Relaxed point defects in RuMg3O4 (I-43m)

Each is one defect in a periodic cell, named by the atoms that it adds and removes. Nearby atoms may have rearranged, and its site needn't be the most stable one. Unless it was free, the lattice is the bulk crystal's, which may come from another functional.

O in place of one Mg atom (Mg47O65Ru16, charge -4), loosely relaxed in r2SCAN:
128
Lattice="-8.4818 -8.4818 0 -8.4818 0 -8.4818 0 -8.4818 -8.4818" pbc="T T T"
O -13.31 -13.455 -16.537
Ru -15.873 -15.866 -15.853
Ru -9.573 -9.571 -15.855
Mg -12.125 -12.164 -15.79
Mg -15.822 -13.772 -13.865
Mg -13.777 -15.828 -13.846
Ru -11.579 -13.838 -13.769
Mg -9.556 -11.672 -13.834
Ru -13.838 -11.597 -13.786
O -11.64 -11.643 -13.796
Mg -11.676 -9.559 -13.833
Mg -7.407 -9.534 -13.778
Mg -9.537 -7.406 -13.779
O -9.542 -9.538 -13.698
O -7.416 -7.412 -13.697
O -13.759 -13.764 -13.641
Mg -11.681 -15.901 -11.661
Mg -9.554 -13.772 -11.678
Mg -15.902 -11.675 -11.667
O -9.46 -11.645 -11.658
Mg -13.779 -9.535 -11.668
O -11.654 -9.453 -11.661
Mg -9.542 -9.534 -11.65
O -7.428 -9.546 -11.721
O -5.304 -7.495 -11.675
O -9.552 -7.421 -11.723
Mg -7.419 -7.413 -11.666
O -7.501 -5.299 -11.681
Ru -13.824 -13.819 -11.595
O -11.655 -13.791 -11.559
Mg -7.392 -11.694 -11.638
O -13.797 -11.64 -11.575
Ru -11.62 -11.613 -11.613
Mg -5.299 -9.575 -11.631
Mg -11.706 -7.388 -11.641
Mg -9.573 -5.295 -11.641
Ru -9.592 -15.866 -9.575
Mg -11.656 -13.769 -9.551
O -9.569 -13.705 -9.571
Mg -13.77 -11.648 -9.56
Ru -15.869 -9.584 -9.575
O -13.713 -9.556 -9.567
O -9.592 -9.581 -9.568
Ru -7.389 -9.58 -9.554
O -5.247 -9.472 -9.558
Ru -9.583 -7.384 -9.551
O -7.376 -7.371 -9.593
Mg -5.298 -7.402 -9.576
O -3.263 -7.401 -9.56
Mg -7.398 -5.294 -9.585
O -9.484 -5.238 -9.558
O -7.401 -3.26 -9.565
Mg -9.525 -11.657 -9.522
O -7.425 -11.744 -9.512
O -11.646 -11.64 -9.462
Mg -3.213 -9.606 -9.474
Mg -11.673 -9.506 -9.517
O -11.75 -7.413 -9.511
Mg -9.593 -3.197 -9.475
Mg -7.407 -13.821 -9.428
Mg -13.822 -7.292 -9.366
Mg -11.867 -5.323 -9.362
O -5.291 -5.291 -9.448
Mg -5.331 -11.991 -9.3
Mg -5.3 -9.378 -7.454
Mg -9.328 -5.294 -7.452
Mg -5.279 -5.282 -7.506
O -3.166 -5.284 -7.53
O -5.284 -3.165 -7.542
Mg -9.588 -13.782 -7.404
O -7.637 -13.733 -7.393
O -9.573 -11.746 -7.401
Mg -7.384 -11.713 -7.397
Mg -11.654 -11.647 -7.42
O -5.468 -11.231 -7.355
Mg -13.783 -9.587 -7.412
O -11.746 -9.562 -7.401
Ru -9.588 -9.586 -7.363
O -7.479 -9.484 -7.4
O -3.234 -9.433 -7.413
O -13.751 -7.648 -7.363
O -9.473 -7.49 -7.405
Ru -7.371 -7.374 -7.389
O -5.201 -7.36 -7.438
Mg -3.161 -7.401 -7.435
O -1.121 -7.365 -7.384
Mg -11.752 -7.328 -7.392
O -7.342 -5.201 -7.441
O -9.418 -3.227 -7.416
Mg -7.39 -3.152 -7.436
O -7.37 -1.111 -7.383
O -11.149 -5.463 -7.306
O -5.241 -5.247 -5.588
Ru -3.137 -5.333 -5.385
Ru -5.335 -3.132 -5.392
O -3.152 -3.148 -5.35
Mg -9.557 -11.681 -5.279
O -7.512 -11.635 -5.295
Mg -11.685 -9.548 -5.283
Mg -7.421 -9.533 -5.316
O -5.316 -9.417 -5.298
O -11.638 -7.508 -5.29
O -3.173 -7.484 -5.302
Mg -9.539 -7.414 -5.321
Mg -5.288 -7.383 -5.306
O -9.402 -5.309 -5.286
Mg -7.378 -5.284 -5.3
O -7.484 -3.166 -5.302
O -9.556 -9.553 -5.205
O -7.428 -7.427 -5.243
O -0.983 -5.303 -5.238
O -5.306 -0.984 -5.229
Ru -5.428 -5.397 -3.471
O -7.432 -9.551 -3.251
O -9.558 -7.429 -3.25
Mg -9.556 -9.549 -3.152
O -5.331 -7.525 -3.202
Mg -7.413 -7.411 -3.159
O -7.548 -5.323 -3.197
O -3.157 -5.343 -3.171
O -5.344 -3.158 -3.206
Ru -3.179 -3.17 -3.123
O -1 -3.169 -3.149
O -3.174 -0.997 -3.15
O -5.515 -5.441 -1.575
O -7.443 -7.438 -1.057
O -1.102 -1.092 -1.073
O -3.184 -3.189 -0.971

O in place of one Mg atom (Mg47O65Ru16, charge -1, atomic moments summing to 2.9 μB), loosely relaxed in r2SCAN:
128
Lattice="-8.4818 -8.4818 0 -8.4818 0 -8.4818 0 -8.4818 -8.4818" pbc="T T T"
Ru -15.98 -15.953 -15.912
Mg -11.629 -11.656 -15.949
Ru -9.515 -9.528 -15.866
O -14.533 -13.385 -15.354
Ru -13.594 -12.308 -14.271
Mg -15.954 -13.815 -13.963
Mg -13.826 -15.949 -13.883
Ru -11.61 -13.795 -13.842
O -11.508 -11.619 -13.771
Mg -9.495 -11.63 -13.771
Mg -7.411 -9.555 -13.771
Mg -11.706 -9.539 -13.769
Mg -9.571 -7.411 -13.777
O -7.444 -7.427 -13.756
O -9.534 -9.522 -13.72
O -13.558 -14.064 -13.399
Mg -11.677 -15.894 -11.664
O -11.629 -13.794 -11.665
Mg -9.546 -13.761 -11.66
Mg -15.826 -11.701 -11.742
O -9.451 -11.632 -11.663
Mg -13.768 -9.582 -11.694
O -7.412 -9.539 -11.739
O -9.546 -7.408 -11.734
Mg -7.423 -7.418 -11.668
Mg -9.539 -5.286 -11.663
O -7.46 -5.329 -11.669
Mg -7.394 -11.67 -11.633
Ru -11.618 -11.592 -11.621
Mg -9.531 -9.523 -11.642
Mg -5.288 -9.541 -11.643
O -11.638 -9.45 -11.645
O -5.318 -7.49 -11.641
Mg -11.687 -7.394 -11.639
Ru -13.792 -13.828 -11.506
O -13.785 -11.65 -11.499
Ru -9.62 -15.847 -9.607
Mg -11.725 -13.745 -9.564
O -9.682 -13.696 -9.632
Ru -15.855 -9.602 -9.597
O -9.572 -9.574 -9.564
Ru -7.377 -9.59 -9.571
O -13.709 -9.549 -9.557
O -5.219 -9.49 -9.573
Ru -9.587 -7.384 -9.577
O -7.406 -7.402 -9.573
O -3.282 -7.381 -9.556
O -9.529 -5.225 -9.561
Mg -9.511 -3.172 -9.567
Mg -7.395 -13.814 -9.525
O -7.409 -11.758 -9.517
Mg -9.543 -11.662 -9.526
Mg -5.275 -11.703 -9.491
Mg -13.798 -11.643 -9.51
O -11.681 -11.634 -9.461
Mg -11.666 -9.518 -9.527
Mg -3.177 -9.523 -9.541
Mg -13.815 -7.377 -9.484
O -11.75 -7.4 -9.524
Mg -5.327 -7.416 -9.536
Mg -11.728 -5.287 -9.485
Mg -7.435 -5.309 -9.539
O -7.422 -3.267 -9.543
O -5.361 -5.285 -9.377
O -7.92 -14.008 -7.631
O -5.16 -11.269 -7.557
Mg -9.755 -13.76 -7.461
O -11.455 -5.301 -7.462
Mg -9.479 -5.317 -7.456
O -3.253 -5.29 -7.497
O -5.307 -3.174 -7.471
Mg -7.321 -11.779 -7.442
O -9.581 -11.74 -7.425
Mg -11.682 -11.635 -7.41
Mg -13.775 -9.589 -7.439
Ru -9.588 -9.586 -7.378
O -7.432 -9.55 -7.412
O -11.746 -9.528 -7.403
O -3.128 -9.478 -7.415
Mg -5.314 -9.403 -7.389
O -13.857 -7.602 -7.436
Mg -11.735 -7.352 -7.439
O -9.551 -7.426 -7.408
Ru -7.389 -7.385 -7.381
O -5.229 -7.384 -7.411
Mg -3.217 -7.399 -7.422
O -1.179 -7.413 -7.416
Mg -5.325 -5.289 -7.397
O -7.428 -5.221 -7.398
O -9.505 -3.18 -7.42
Mg -7.408 -3.195 -7.427
O -7.346 -1.164 -7.376
O -7.497 -11.659 -5.353
O -5.341 -5.313 -5.38
Mg -9.533 -11.663 -5.317
Mg -7.356 -9.595 -5.328
Mg -11.654 -9.539 -5.299
O -5.284 -9.41 -5.293
Mg -9.507 -7.455 -5.332
O -3.18 -7.474 -5.287
O -11.639 -7.437 -5.335
Mg -5.301 -7.396 -5.258
O -9.485 -5.29 -5.332
Mg -7.407 -5.296 -5.28
Ru -3.159 -5.329 -5.339
O -1.022 -5.308 -5.275
O -7.483 -3.184 -5.287
Ru -5.338 -3.135 -5.327
O -3.158 -3.139 -5.328
O -5.291 -0.994 -5.268
O -9.546 -9.54 -5.227
O -7.422 -7.403 -5.227
O -7.411 -9.559 -3.262
O -9.552 -7.406 -3.275
Mg -9.517 -9.544 -3.186
Mg -7.419 -7.438 -3.181
O -7.507 -5.31 -3.171
Ru -5.345 -5.334 -3.182
O -3.153 -5.308 -3.152
O -0.96 -3.173 -3.186
O -3.157 -0.967 -3.183
O -5.317 -7.489 -3.147
O -5.312 -3.139 -3.139
Ru -3.122 -3.13 -3.142
O -7.439 -7.431 -1.106
O -5.308 -5.303 -1.114
O -1.079 -1.078 -1.088
O -3.134 -3.166 -1.003

O in place of one Mg atom (Mg47O65Ru16, charge -3, atomic moments summing to 2.8 μB), loosely relaxed in r2SCAN:
128
Lattice="-8.4818 -8.4818 0 -8.4818 0 -8.4818 0 -8.4818 -8.4818" pbc="T T T"
Ru -15.928 -15.886 -15.904
Mg -11.606 -11.66 -15.947
Ru -9.564 -9.571 -15.862
O -14.472 -13.35 -15.425
Ru -13.515 -12.288 -14.352
Mg -15.886 -13.798 -14.015
Mg -13.814 -15.923 -13.898
Ru -11.564 -13.843 -13.799
O -11.503 -11.589 -13.769
Mg -9.506 -11.64 -13.783
Mg -11.702 -9.545 -13.781
Mg -7.425 -9.526 -13.795
Mg -9.546 -7.412 -13.798
O -9.533 -9.519 -13.703
O -7.435 -7.416 -13.732
O -13.585 -14.053 -13.407
Mg -15.824 -11.715 -11.771
Mg -11.684 -15.894 -11.671
Mg -9.553 -13.767 -11.665
O -9.455 -11.64 -11.663
Mg -13.773 -9.593 -11.698
O -7.417 -9.537 -11.739
Mg -5.296 -9.533 -11.654
O -9.545 -7.415 -11.728
Mg -7.409 -7.401 -11.679
Mg -9.526 -5.293 -11.668
O -7.469 -5.323 -11.651
O -11.628 -13.809 -11.647
Mg -7.404 -11.665 -11.636
Ru -11.632 -11.612 -11.624
O -11.646 -9.455 -11.645
Mg -9.536 -9.529 -11.648
O -5.309 -7.503 -11.641
Mg -11.681 -7.404 -11.638
Ru -13.784 -13.832 -11.493
O -13.793 -11.644 -11.515
Ru -9.616 -15.85 -9.595
Mg -11.737 -13.748 -9.571
O -9.696 -13.699 -9.636
Ru -15.868 -9.586 -9.591
O -9.582 -9.585 -9.565
Ru -7.382 -9.58 -9.569
O -13.717 -9.546 -9.556
O -5.228 -9.471 -9.596
Ru -9.578 -7.39 -9.568
O -7.397 -7.393 -9.57
O -3.282 -7.385 -9.552
O -9.514 -5.236 -9.569
Mg -9.507 -3.177 -9.559
Mg -7.394 -13.813 -9.488
Mg -9.552 -11.673 -9.52
O -7.418 -11.747 -9.53
Mg -5.28 -11.701 -9.507
Mg -13.809 -11.647 -9.526
O -11.696 -11.64 -9.457
Mg -11.675 -9.528 -9.529
Mg -3.185 -9.521 -9.528
Mg -13.814 -7.374 -9.453
O -11.737 -7.414 -9.533
Mg -5.323 -7.398 -9.547
Mg -11.716 -5.302 -9.471
Mg -7.419 -5.298 -9.545
O -7.429 -3.256 -9.54
O -5.359 -5.273 -9.348
O -7.952 -13.877 -7.611
O -5.181 -11.231 -7.614
O -11.428 -5.337 -7.471
O -3.265 -5.291 -7.488
O -5.317 -3.164 -7.476
Mg -9.773 -13.775 -7.449
Mg -7.315 -11.817 -7.434
O -9.642 -11.734 -7.429
Mg -11.703 -11.637 -7.414
Mg -13.796 -9.566 -7.437
O -11.745 -9.552 -7.407
Ru -9.588 -9.588 -7.377
O -7.435 -9.537 -7.411
O -3.199 -9.461 -7.42
Mg -5.312 -9.389 -7.393
O -13.751 -7.595 -7.43
Mg -11.722 -7.36 -7.427
O -9.533 -7.43 -7.4
Ru -7.387 -7.387 -7.376
O -5.227 -7.375 -7.408
Mg -3.203 -7.41 -7.419
O -1.179 -7.416 -7.409
Mg -9.469 -5.32 -7.444
Mg -5.328 -5.286 -7.39
O -7.417 -5.217 -7.401
O -9.501 -3.244 -7.427
Mg -7.425 -3.173 -7.426
O -7.363 -1.147 -7.38
O -5.35 -5.317 -5.379
Mg -9.555 -11.678 -5.32
O -7.579 -11.66 -5.35
Mg -7.364 -9.623 -5.332
Mg -11.658 -9.539 -5.3
O -5.293 -9.408 -5.294
O -11.616 -7.49 -5.32
Mg -9.503 -7.454 -5.32
O -3.182 -7.473 -5.278
Mg -5.302 -7.402 -5.253
O -9.422 -5.304 -5.325
Mg -7.404 -5.295 -5.276
Ru -3.167 -5.331 -5.328
O -1.032 -5.318 -5.26
O -7.485 -3.174 -5.286
Ru -5.343 -3.134 -5.328
O -3.169 -3.141 -5.323
O -5.295 -0.995 -5.267
O -9.555 -9.543 -5.221
O -7.414 -7.411 -5.22
O -7.416 -9.559 -3.264
O -9.546 -7.415 -3.269
Mg -9.52 -9.55 -3.178
Mg -7.416 -7.437 -3.167
O -7.504 -5.307 -3.159
Ru -5.341 -5.337 -3.181
O -0.977 -3.176 -3.171
O -3.161 -0.978 -3.175
O -5.314 -7.493 -3.14
O -3.145 -5.318 -3.146
O -5.323 -3.136 -3.142
Ru -3.131 -3.138 -3.138
O -7.434 -7.416 -1.109
O -5.298 -5.302 -1.118
O -1.092 -1.088 -1.089
O -3.131 -3.175 -0.999

O in place of one Ru atom (Mg48O65Ru15, charge -2), loosely relaxed in r2SCAN:
128
Lattice="-8.4818 -8.4818 0 -8.4818 0 -8.4818 0 -8.4818 -8.4818" pbc="T T T"
Mg -13.851 -13.861 -15.902
Mg -11.661 -11.696 -15.897
Ru -9.442 -9.683 -15.793
O -8.959 -7.85 -15.468
Mg -13.835 -15.906 -13.835
Mg -15.882 -13.863 -13.835
O -13.794 -13.802 -13.807
Ru -11.623 -13.836 -13.834
O -11.632 -11.65 -13.813
Mg -9.531 -11.693 -13.787
Ru -13.815 -11.629 -13.825
Mg -11.622 -9.557 -13.781
Mg -7.412 -9.462 -13.84
O -9.533 -9.622 -13.651
Mg -9.453 -7.411 -13.661
O -7.357 -7.412 -13.547
Mg -11.661 -15.899 -11.687
O -11.635 -13.808 -11.653
Mg -9.533 -13.789 -11.688
Mg -15.886 -11.663 -11.658
O -9.463 -11.669 -11.665
Mg -7.402 -11.684 -11.679
O -7.397 -9.581 -11.714
Mg -5.288 -9.552 -11.672
Mg -13.773 -9.547 -11.659
O -11.645 -9.472 -11.654
Mg -11.674 -7.42 -11.651
O -9.556 -7.422 -11.688
Ru -13.818 -13.828 -11.627
O -13.805 -11.637 -11.634
Ru -11.618 -11.628 -11.631
Mg -9.513 -9.564 -11.645
O -5.273 -7.503 -11.633
Mg -7.385 -7.43 -11.611
Mg -9.533 -5.284 -11.649
O -7.492 -5.287 -11.629
Ru -9.601 -15.805 -9.696
O -9.548 -13.656 -9.617
O -7.403 -11.73 -9.564
Mg -9.526 -11.649 -9.561
O -13.696 -9.554 -9.557
O -9.56 -9.575 -9.571
Ru -7.369 -9.585 -9.571
O -11.732 -7.423 -9.559
Ru -9.577 -7.387 -9.566
O -7.38 -7.389 -9.559
O -3.284 -7.408 -9.577
O -9.546 -5.238 -9.556
Mg -7.443 -13.854 -9.475
Mg -11.655 -13.771 -9.547
Mg -13.782 -11.656 -9.54
Mg -5.294 -11.684 -9.547
O -11.655 -11.643 -9.479
O -5.212 -9.556 -9.538
Ru -15.848 -9.546 -9.54
Mg -11.659 -9.529 -9.533
Mg -3.145 -9.521 -9.522
Mg -13.878 -7.439 -9.466
Mg -5.297 -7.425 -9.549
Mg -11.679 -5.313 -9.545
Mg -7.42 -5.301 -9.54
O -5.307 -5.303 -9.471
O -7.409 -3.258 -9.538
Mg -9.524 -3.164 -9.518
O -1.392 -6.98 -7.805
O -5.278 -11.646 -7.498
O -11.666 -5.325 -7.505
O -3.242 -5.23 -7.492
O -5.291 -3.187 -7.495
Mg -9.451 -13.65 -7.403
O -7.414 -13.619 -7.412
O -9.557 -11.689 -7.418
Mg -11.689 -11.649 -7.418
Mg -7.39 -11.641 -7.422
O -11.728 -9.561 -7.419
Ru -9.574 -9.57 -7.383
O -7.375 -9.569 -7.379
Mg -5.278 -9.554 -7.421
Mg -13.844 -9.482 -7.428
O -3.202 -9.54 -7.404
O -13.661 -7.429 -7.416
Mg -11.675 -7.433 -7.43
O -9.56 -7.395 -7.391
Ru -7.372 -7.391 -7.382
O -5.231 -7.425 -7.413
Mg -3.237 -7.42 -7.414
Mg -9.55 -5.338 -7.435
Mg -5.292 -5.28 -7.419
O -7.402 -5.25 -7.421
O -9.584 -3.363 -7.44
Mg -7.411 -3.229 -7.416
O -7.348 -1.28 -7.403
Mg -9.533 -11.656 -5.279
O -7.489 -11.646 -5.289
Mg -11.67 -9.548 -5.304
Mg -7.409 -9.546 -5.3
O -5.279 -9.468 -5.307
O -11.653 -7.507 -5.311
O -3.135 -7.497 -5.31
Mg -9.535 -7.44 -5.334
Mg -5.276 -7.419 -5.288
O -9.458 -5.323 -5.317
Mg -7.404 -5.309 -5.297
O -5.318 -5.342 -5.336
Ru -3.13 -5.337 -5.348
O -0.978 -5.298 -5.293
O -7.48 -3.218 -5.297
Ru -5.331 -3.151 -5.341
O -3.139 -3.151 -5.325
O -5.291 -1.003 -5.298
O -9.539 -9.563 -5.234
O -7.388 -7.427 -5.245
O -9.521 -7.445 -3.36
O -7.405 -9.544 -3.258
Mg -9.516 -9.524 -3.165
O -5.282 -7.501 -3.195
Mg -7.412 -7.424 -3.206
O -7.48 -5.301 -3.204
O -3.136 -5.336 -3.153
O -5.309 -3.163 -3.153
O -0.976 -3.165 -3.162
O -3.161 -0.995 -3.176
Ru -5.33 -5.348 -3.146
Ru -3.131 -3.144 -3.14
O -7.432 -7.389 -1.231
O -1.09 -1.055 -1.074
O -5.309 -5.313 -0.994
O -3.171 -3.178 -0.989

O in place of one Ru atom (Mg48O65Ru15, charge -4), loosely relaxed in r2SCAN:
128
Lattice="-8.4818 -8.4818 0 -8.4818 0 -8.4818 0 -8.4818 -8.4818" pbc="T T T"
Mg -13.781 -13.85 -15.9
Mg -11.659 -11.676 -15.902
Ru -9.485 -9.625 -15.794
O -8.774 -7.846 -15.214
Mg -7.538 -9.076 -14.084
Mg -13.772 -15.87 -13.811
O -13.716 -13.764 -13.786
Ru -11.595 -13.836 -13.835
O -11.624 -11.666 -13.811
Mg -9.514 -11.654 -13.813
Ru -13.795 -11.627 -13.814
Mg -15.785 -13.766 -13.686
Mg -11.655 -9.592 -13.742
O -9.604 -9.624 -13.632
Mg -9.613 -7.414 -13.608
O -7.215 -7.231 -13.46
Mg -11.641 -15.897 -11.7
O -11.636 -13.799 -11.699
Mg -9.532 -13.793 -11.743
O -9.455 -11.656 -11.693
Mg -7.407 -11.646 -11.742
O -7.408 -9.546 -11.719
Mg -5.319 -9.539 -11.72
O -9.555 -7.435 -11.668
Ru -13.783 -13.825 -11.603
Ru -11.604 -11.652 -11.617
Mg -15.891 -11.641 -11.629
O -13.806 -11.631 -11.615
Mg -13.784 -9.553 -11.64
Mg -9.504 -9.582 -11.645
O -11.663 -9.478 -11.627
O -5.253 -7.501 -11.633
Mg -11.7 -7.425 -11.613
Mg -7.367 -7.418 -11.584
Mg -9.528 -5.283 -11.644
O -7.48 -5.245 -11.57
Ru -9.64 -15.781 -9.75
O -9.432 -13.662 -9.8
O -3.313 -7.507 -9.719
Mg -7.41 -13.807 -9.57
O -7.379 -11.723 -9.585
Mg -5.289 -11.675 -9.558
O -13.702 -9.556 -9.557
O -9.562 -9.583 -9.581
Ru -7.373 -9.585 -9.583
O -5.225 -9.571 -9.553
Ru -15.867 -9.531 -9.566
Ru -9.582 -7.391 -9.563
O -7.386 -7.387 -9.554
Mg -5.271 -7.419 -9.556
Mg -13.755 -11.692 -9.523
O -11.635 -11.675 -9.464
Mg -9.515 -11.715 -9.524
Mg -11.654 -9.558 -9.531
Mg -3.154 -9.518 -9.549
Mg -13.891 -7.434 -9.455
O -11.734 -7.441 -9.543
Mg -11.667 -5.311 -9.542
Mg -7.43 -5.29 -9.532
O -5.334 -5.32 -9.455
O -9.544 -5.239 -9.549
O -7.423 -3.242 -9.539
Mg -9.539 -3.15 -9.524
Mg -11.461 -13.888 -9.232
O -1.893 -6.575 -8.043
O -5.265 -11.641 -7.492
O -11.663 -5.325 -7.519
O -9.614 -3.354 -7.471
O -5.373 -3.11 -7.504
O -7.388 -1.262 -7.482
O -7.247 -13.617 -7.402
O -9.524 -11.677 -7.431
Mg -7.431 -11.675 -7.434
Mg -11.663 -11.648 -7.405
O -11.727 -9.567 -7.426
Ru -9.57 -9.578 -7.398
O -7.37 -9.585 -7.374
Mg -5.299 -9.569 -7.426
O -3.251 -9.564 -7.377
Mg -13.862 -9.494 -7.441
O -5.249 -7.463 -7.41
O -13.647 -7.428 -7.414
Mg -11.667 -7.449 -7.44
O -9.567 -7.369 -7.4
Ru -7.378 -7.399 -7.388
Mg -9.561 -5.325 -7.438
O -7.443 -5.25 -7.433
Mg -5.404 -5.259 -7.411
Mg -7.452 -3.195 -7.415
Mg -3.259 -7.519 -7.298
O -3.54 -5.057 -7.325
Mg -8.883 -14.507 -7.222
Mg -9.538 -11.737 -5.361
Mg -9.519 -7.465 -5.372
Ru -5.355 -3.127 -5.358
O -7.473 -11.659 -5.274
Mg -11.673 -9.562 -5.321
O -9.533 -9.602 -5.262
Mg -7.415 -9.567 -5.306
O -5.295 -9.468 -5.289
O -11.635 -7.516 -5.324
O -7.379 -7.441 -5.26
Mg -5.298 -7.414 -5.27
O -9.441 -5.326 -5.339
Mg -7.414 -5.308 -5.307
O -5.353 -5.333 -5.315
Ru -3.154 -5.321 -5.32
O -0.94 -5.331 -5.254
O -7.493 -3.248 -5.337
O -3.152 -3.147 -5.316
O -5.332 -0.969 -5.341
O -3.205 -7.512 -5.244
O -9.469 -7.497 -3.432
O -7.403 -9.552 -3.283
O -7.444 -5.292 -3.259
Mg -9.523 -9.54 -3.196
O -5.299 -7.504 -3.171
Mg -7.424 -7.431 -3.204
O -5.312 -3.158 -3.167
O -0.979 -3.173 -3.17
O -3.176 -1.022 -3.238
O -3.11 -5.361 -3.089
Ru -5.317 -5.345 -3.148
Ru -3.133 -3.153 -3.149
O -7.428 -7.352 -1.219
O -1.109 -1.071 -1.097
O -5.279 -5.304 -1
O -3.178 -3.173 -0.993

O in place of one Ru atom (Mg48O65Ru15, charge -3, atomic moments summing to 1 μB), loosely relaxed in r2SCAN:
128
Lattice="-8.4818 -8.4818 0 -8.4818 0 -8.4818 0 -8.4818 -8.4818" pbc="T T T"
Mg -13.781 -13.849 -15.897
Mg -11.662 -11.672 -15.901
Ru -9.487 -9.562 -15.839
O -8.845 -7.801 -15.239
Mg -7.522 -9.14 -14.035
Mg -13.789 -15.876 -13.821
O -13.719 -13.771 -13.783
Ru -11.595 -13.837 -13.833
O -11.625 -11.659 -13.814
Mg -9.519 -11.66 -13.805
Ru -13.798 -11.626 -13.816
Mg -15.777 -13.773 -13.675
Mg -11.657 -9.582 -13.75
O -9.598 -9.63 -13.674
Mg -9.59 -7.412 -13.581
O -7.25 -7.256 -13.472
Mg -9.53 -13.771 -11.768
Mg -11.671 -15.903 -11.717
O -11.635 -13.807 -11.679
O -9.455 -11.658 -11.693
Mg -7.402 -11.65 -11.737
O -7.414 -9.552 -11.732
Mg -5.322 -9.546 -11.721
O -9.556 -7.443 -11.653
Ru -13.788 -13.829 -11.602
Ru -11.605 -11.651 -11.618
Mg -15.886 -11.644 -11.633
O -13.802 -11.636 -11.618
Mg -13.779 -9.556 -11.645
Mg -9.509 -9.586 -11.646
O -11.656 -9.482 -11.636
O -5.263 -7.506 -11.633
Mg -11.699 -7.428 -11.606
Mg -7.371 -7.423 -11.582
Mg -9.527 -5.283 -11.631
O -7.481 -5.252 -11.571
O -9.426 -13.718 -9.83
Ru -9.624 -15.837 -9.696
O -3.29 -7.514 -9.727
Mg -7.398 -13.812 -9.56
O -7.386 -11.732 -9.585
Mg -5.291 -11.679 -9.558
O -13.7 -9.562 -9.559
O -9.559 -9.589 -9.575
Ru -7.376 -9.59 -9.587
O -5.226 -9.572 -9.555
Ru -15.855 -9.539 -9.573
Mg -3.175 -9.534 -9.564
Ru -9.58 -7.395 -9.552
Mg -5.274 -7.427 -9.555
Mg -13.753 -11.693 -9.527
O -11.627 -11.692 -9.467
Mg -9.51 -11.734 -9.526
Mg -11.648 -9.563 -9.529
Mg -13.883 -7.438 -9.451
O -11.732 -7.443 -9.54
O -7.383 -7.394 -9.547
Mg -11.665 -5.314 -9.539
Mg -7.426 -5.296 -9.529
O -5.324 -5.326 -9.456
O -9.541 -5.235 -9.537
Mg -9.532 -3.158 -9.529
O -7.418 -3.241 -9.54
Mg -11.503 -13.869 -9.297
O -1.868 -6.563 -8.098
O -5.26 -11.633 -7.494
O -11.653 -5.313 -7.51
O -9.598 -3.298 -7.457
O -5.367 -3.115 -7.505
O -7.394 -1.234 -7.479
O -7.252 -13.619 -7.403
Mg -11.663 -11.666 -7.404
O -9.524 -11.708 -7.432
Mg -7.423 -11.671 -7.432
O -11.725 -9.577 -7.425
Ru -9.569 -9.591 -7.395
O -7.372 -9.58 -7.382
Mg -5.297 -9.561 -7.429
Mg -13.854 -9.491 -7.441
O -3.229 -9.535 -7.392
O -5.247 -7.46 -7.414
O -13.643 -7.427 -7.414
Mg -11.66 -7.45 -7.436
O -9.563 -7.378 -7.387
Ru -7.379 -7.396 -7.382
Mg -9.555 -5.314 -7.436
Mg -5.403 -5.261 -7.412
O -7.443 -5.24 -7.429
Mg -7.439 -3.183 -7.419
Mg -3.265 -7.467 -7.296
O -3.524 -5.097 -7.342
Mg -8.935 -14.401 -7.171
Mg -9.536 -11.728 -5.354
Mg -9.524 -7.459 -5.352
Ru -5.353 -3.129 -5.359
O -7.474 -11.658 -5.273
Mg -11.678 -9.566 -5.326
O -9.534 -9.588 -5.254
Mg -7.413 -9.564 -5.309
O -5.293 -9.467 -5.296
O -11.636 -7.516 -5.321
Mg -5.3 -7.415 -5.269
O -9.439 -5.32 -5.342
Mg -7.407 -5.301 -5.312
O -5.342 -5.335 -5.316
Ru -3.149 -5.329 -5.32
O -7.494 -3.225 -5.339
O -3.151 -3.157 -5.316
O -5.335 -0.974 -5.341
O -3.197 -7.508 -5.242
O -7.392 -7.438 -5.248
O -0.942 -5.326 -5.24
O -9.497 -7.472 -3.366
O -7.408 -9.548 -3.28
O -7.442 -5.294 -3.263
Mg -9.53 -9.556 -3.214
O -5.301 -7.507 -3.164
Mg -7.413 -7.425 -3.206
O -5.309 -3.163 -3.168
O -0.977 -3.171 -3.164
O -3.177 -1.023 -3.238
O -3.106 -5.36 -3.094
Ru -5.315 -5.348 -3.148
Ru -3.131 -3.155 -3.148
O -7.451 -7.365 -1.213
O -1.109 -1.049 -1.107
O -5.279 -5.31 -0.999
O -3.17 -3.172 -0.992
